Relaxed surfaces of GaAs2In (R3m)

Miller indices refer to the conventional cell with roughly a = 4.2 Å, c = 20.2 Å. A slab's termination, or an adsorbate's site, needn't be the most stable one. Unless it was free, the lattice is the bulk crystal's, which may come from another functional.

A (11-20) slab (14 As, 7 Ga and 7 In atoms), relaxed in r2SCAN+rVV10:
28
Lattice="7.1821 0 0 2.394 6.7946 0 0 0 26.7797" pbc="T T F"
As 7.294 2.472 6.749
As 4.828 6.162 7.111
In 5.083 3.594 7.517
Ga 0.243 0.256 7.725
In 8.299 3.375 9.042
As 3.529 2.424 9.208
As 8.282 6.014 9.327
Ga 5.891 6.774 9.254
As 7.148 2.454 11.241
In 4.725 3.409 11.314
As 4.726 6.044 11.343
Ga 7.124 0.003 11.365
As 3.529 2.433 13.39
In 8.301 3.394 13.39
As 8.303 6.036 13.39
Ga 5.915 6.79 13.39
Ga 7.124 0.003 15.415
As 4.726 6.044 15.436
As 7.148 2.454 15.539
In 4.725 3.409 15.466
As 8.282 6.014 17.453
Ga 5.891 6.774 17.525
As 3.529 2.424 17.572
In 8.299 3.375 17.738
Ga 0.243 0.256 19.054
In 5.083 3.594 19.263
As 4.828 6.162 19.668
As 7.294 2.472 20.031

A (01-18) slab (14 As, 7 Ga and 7 In atoms), relaxed in r2SCAN+rVV10 with the first 12 atoms held:
28
Lattice="4.1466 0 0 0 11.7417 0 0 0 26.9762" pbc="T T F"
As 0 7.316 11.326
Ga 2.073 2.977 11.417
In 2.073 8.854 11.426
As 0 1.564 11.494
As 2.073 4.387 13.404
Ga 0 0.049 13.495
In 0 5.926 13.504
As 2.073 10.378 13.572
As 0 1.459 15.482
In 2.073 2.997 15.582
Ga 2.073 8.862 15.573
As 0 7.449 15.65
As 0 1.379 6.821
As 0 7.144 7.228
In 2.073 2.695 7.591
Ga 2.073 8.328 7.846
In 0 0.162 9.189
As 2.073 10.308 9.228
Ga 0 5.88 9.343
As 2.073 4.498 9.469
As 2.073 4.639 17.629
As 2.073 10.248 17.618
In 0 0.092 17.731
Ga 0 6.021 17.715
Ga 2.073 2.767 19.165
In 2.073 8.323 19.346
As 0 1.653 19.879
As 0 6.943 20.006

A (01-15) slab (12 As, 6 Ga and 6 In atoms), relaxed in r2SCAN+rVV10 with the first 10 atoms held:
24
Lattice="4.1466 0 0 2.0733 9.0547 0 0 0 29.5532" pbc="T T F"
As 2.073 7.286 11.604
In 4.147 2.937 12.559
As 2.073 1.417 12.816
Ga 2.073 6.269 13.9
As 4.147 4.912 14.299
In 2.073 0.563 15.254
As 2.073 8.098 15.51
Ga 4.147 3.896 16.594
As 2.073 2.538 16.994
In 2.073 7.244 17.949
As 2.073 6.002 7.04
In 4.147 7.438 7.516
As 2.073 0.565 8.951
Ga 4.147 1.788 9.108
In 2.073 5.46 9.665
As 4.147 3.934 10.092
Ga 4.147 8.601 11.311
As 4.147 5.672 18.262
Ga 2.073 1.691 19.386
As 4.147 0.292 19.527
In 4.147 4.727 20.777
As 2.073 3.136 21.304
Ga 2.073 7.795 21.415
As 4.147 6.891 22.348

A (10-14) slab (20 As, 10 Ga and 10 In atoms), relaxed in r2SCAN+rVV10 with the first 20 atoms held:
40
Lattice="8.2931 0 0 0 8.3122 0 0 0 29.0233" pbc="T T F"
As 0 6.347 11.525
As 4.147 6.347 11.525
As 0 2.023 11.643
As 4.147 2.023 11.643
Ga 0 0.031 13.047
Ga 4.147 0.031 13.047
In 0 4.196 13.041
In 4.147 4.196 13.041
As 2.073 0.103 14.46
As 6.22 0.103 14.46
As 2.073 4.091 14.579
As 6.22 4.091 14.579
Ga 2.073 2.099 15.982
Ga 6.22 2.099 15.982
In 2.073 6.264 15.976
In 6.22 6.264 15.976
As 0 2.172 17.396
As 4.147 2.172 17.396
As 0 6.16 17.514
As 4.147 6.16 17.514
In 0 8.156 8.204
Ga 4.146 4.325 8.506
As 2.46 8.195 8.476
As 5.833 8.195 8.476
As 1.853 4.313 8.592
As 6.44 4.314 8.592
In 2.082 2.039 10.058
In 6.211 2.039 10.058
Ga 2.088 6.321 10.12
Ga 6.205 6.321 10.12
Ga 4.151 4.146 18.879
Ga 8.288 4.146 18.879
In 4.16 0.026 19
In 8.28 0.026 18.999
As 2.073 3.905 20.336
As 6.22 4.552 20.297
Ga 2.073 6.206 20.555
As 2.073 0.184 20.705
As 6.22 7.981 20.707
In 6.22 2.136 20.843
